Relaxed crystal structures

TiW5 (Cmmm), relaxed in r2SCAN:
{"group": "Cmmm", "cell": {"a": 4.488, "b": 13.413, "c": 3.155}, "sites": [["Ti", "2a", 0, 0, 0], ["W", "2c", 0.5, 0, 0.5], ["W", "4i", 0, 0.3342, 0], ["W", "4j", 0, 0.1683, 0.5]]}

Ti7W8 (P42/mnm), relaxed in r2SCAN:
{"group": "P4_2/mnm", "cell": {"a": 9.755, "c": 5.169}, "sites": [["Ti", "2a", 0, 0, 0], ["Ti", "4f", 0.3951, 0.3951, 0], ["Ti", "8i", 0.1308, 0.4679, 0], ["W", "8i", 0.0627, 0.7417, 0], ["W", "8j", 0.1859, 0.1859, 0.2499]]}

TiW2 (Fmmm), relaxed in r2SCAN:
{"group": "Fmmm", "cell": {"a": 3.165, "b": 4.496, "c": 13.486}, "sites": [["Ti", "4a", 0, 0, 0], ["W", "8i", 0, 0, 0.332]]}

TiVW2 (Immm), relaxed in r2SCAN:
{"group": "Immm", "cell": {"a": 3.124, "b": 4.47, "c": 8.811}, "sites": [["Ti", "2a", 0, 0, 0], ["V", "2c", 0.5, 0.5, 0], ["W", "4j", 0.5, 0, 0.2565]]}
